Relaxed structures: Fm-3m PbF2(111) on P-3m1 SnS2(0001)

3 cells of PbF2(111) on 4 of SnS2(0001), with [11-2] along [11-20]; the film is strained by +1.5% and +1.5% in the plane and −1.6% along its normal. The learned potential PET-MAD placed the film on the substrate, for up to three pairs of terminations. DFT then relaxed up to 6 Å on each side of the interface, with the rest of the substrate held and the rest of the film rigid, and the same atoms of each slab alone.

The interface (36 F, 18 Pb, 32 S and 16 Sn atoms), relaxed in r2SCAN+rVV10:
102
Lattice="7.3279 0 0 -3.6639 6.3461 0 0 0 56" pbc="T T F"
S 1.834 1.06 7.321
S 5.498 1.06 7.321
S 0.002 4.234 7.321
S 3.666 4.234 7.321
Sn 0.002 0.003 8.785
Sn 3.666 0.003 8.785
Sn -1.83 3.176 8.785
Sn 1.834 3.176 8.785
S 0 2.118 10.248
S 3.664 2.118 10.248
S -1.832 5.291 10.248
S 1.832 5.291 10.248
S 1.832 1.058 13.246
S 5.496 1.058 13.246
S 0 4.231 13.246
S 3.664 4.231 13.246
Sn 0 0 14.709
Sn 3.664 0 14.709
Sn -1.832 3.173 14.709
Sn 1.832 3.173 14.709
S 0 2.115 16.173
S 3.664 2.115 16.173
S -1.832 5.288 16.173
S 1.832 5.288 16.173
S 1.832 1.058 19.174
S 5.496 1.058 19.174
S 0 4.231 19.174
S 3.664 4.231 19.174
Sn 0 0 20.637
Sn 3.664 0 20.637
Sn -1.832 3.173 20.637
Sn 1.832 3.173 20.637
S 0 2.115 22.101
S 3.664 2.115 22.101
S -1.832 5.288 22.101
S 1.832 5.288 22.101
S 1.857 1.061 25.099
S 5.52 1.07 25.111
S 0.016 4.231 25.11
S 3.694 4.231 25.111
Sn 0.026 0.001 26.561
Sn 3.691 0.007 26.562
Sn -1.808 3.178 26.597
Sn 1.853 3.178 26.561
S 0.028 2.111 28.037
S 3.68 2.121 28.037
S -1.802 5.3 28.037
S 1.857 5.293 28.027
F 1.887 1.053 30.708
F -1.776 3.17 30.752
F 1.888 5.284 31.185
Pb 4.316 1.073 31.363
Pb 0.659 3.148 31.364
Pb -2.977 5.289 31.366
F -0.491 1.136 32.235
F 3.141 3.07 32.236
F -0.658 5.302 32.236
F 4.353 1.032 33.765
F 0.675 3.202 33.764
F -3.026 5.281 33.768
Pb -0.558 1.052 34.653
Pb 3.105 3.177 34.653
Pb -0.549 5.287 34.654
F 1.886 1.057 35.477
F -1.778 3.172 35.477
F 1.886 5.288 35.477
F -0.556 1.056 37.196
F 3.108 3.172 37.196
F -0.556 5.287 37.196
Pb 1.888 1.056 38.014
Pb -1.775 3.171 38.014
Pb 1.888 5.287 38.014
F 4.329 1.057 38.826
F 0.665 3.172 38.826
F -2.999 5.288 38.826
F 1.887 1.056 40.546
F -1.777 3.172 40.546
F 1.887 5.287 40.546
Pb 4.331 1.056 41.363
Pb 0.667 3.171 41.363
Pb -2.997 5.287 41.363
F -0.556 1.057 42.176
F 3.108 3.172 42.176
F -0.556 5.288 42.176
F 4.329 1.056 43.895
F 0.665 3.172 43.895
F -2.999 5.287 43.895
Pb -0.558 1.058 44.734
Pb 3.106 3.174 44.734
Pb -0.558 5.289 44.734
F 1.887 1.057 45.64
F -1.777 3.172 45.64
F 1.887 5.288 45.64
F -0.554 1.058 47.164
F 3.11 3.173 47.164
F -0.554 5.289 47.164
Pb 1.882 1.054 48.062
Pb -1.782 3.17 48.062
Pb 1.882 5.285 48.062
F 4.331 1.059 48.641
F 0.667 3.174 48.641
F -2.997 5.29 48.641

The strained slab of Fm-3m PbF2(111) alone (36 F and 18 Pb atoms), relaxed in r2SCAN+rVV10:
54
Lattice="7.3279 0 0 -3.6639 6.3461 0 0 0 32" pbc="T T F"
F 1.893 1.063 7.097
F -1.77 3.178 7.095
F 1.893 5.294 7.092
Pb 4.333 1.062 7.659
Pb 0.67 3.177 7.659
Pb -2.994 5.292 7.659
F -0.549 1.064 8.538
F 3.116 3.18 8.537
F -0.549 5.295 8.537
F 4.336 1.063 10.062
F 0.672 3.178 10.063
F -2.992 5.294 10.062
Pb -0.55 1.062 10.965
Pb 3.114 3.178 10.964
Pb -0.55 5.294 10.964
F 1.893 1.062 11.789
F -1.771 3.178 11.789
F 1.893 5.293 11.789
F -0.549 1.062 13.509
F 3.115 3.177 13.509
F -0.549 5.293 13.509
Pb 1.895 1.061 14.327
Pb -1.769 3.176 14.327
Pb 1.895 5.292 14.327
F 4.336 1.062 15.139
F 0.672 3.178 15.139
F -2.992 5.293 15.139
F 1.893 1.062 16.858
F -1.771 3.177 16.858
F 1.893 5.293 16.858
Pb 4.338 1.061 17.676
Pb 0.674 3.176 17.676
Pb -2.99 5.292 17.676
F -0.55 1.062 18.488
F 3.114 3.178 18.488
F -0.55 5.293 18.488
F 4.336 1.062 20.208
F 0.672 3.177 20.208
F -2.992 5.293 20.208
Pb -0.551 1.064 21.047
Pb 3.113 3.179 21.047
Pb -0.551 5.294 21.047
F 1.893 1.062 21.953
F -1.771 3.178 21.953
F 1.893 5.293 21.953
F -0.547 1.063 23.477
F 3.117 3.179 23.477
F -0.547 5.294 23.477
Pb 1.889 1.06 24.375
Pb -1.775 3.175 24.375
Pb 1.889 5.29 24.375
F 4.338 1.065 24.953
F 0.674 3.18 24.953
F -2.99 5.295 24.953
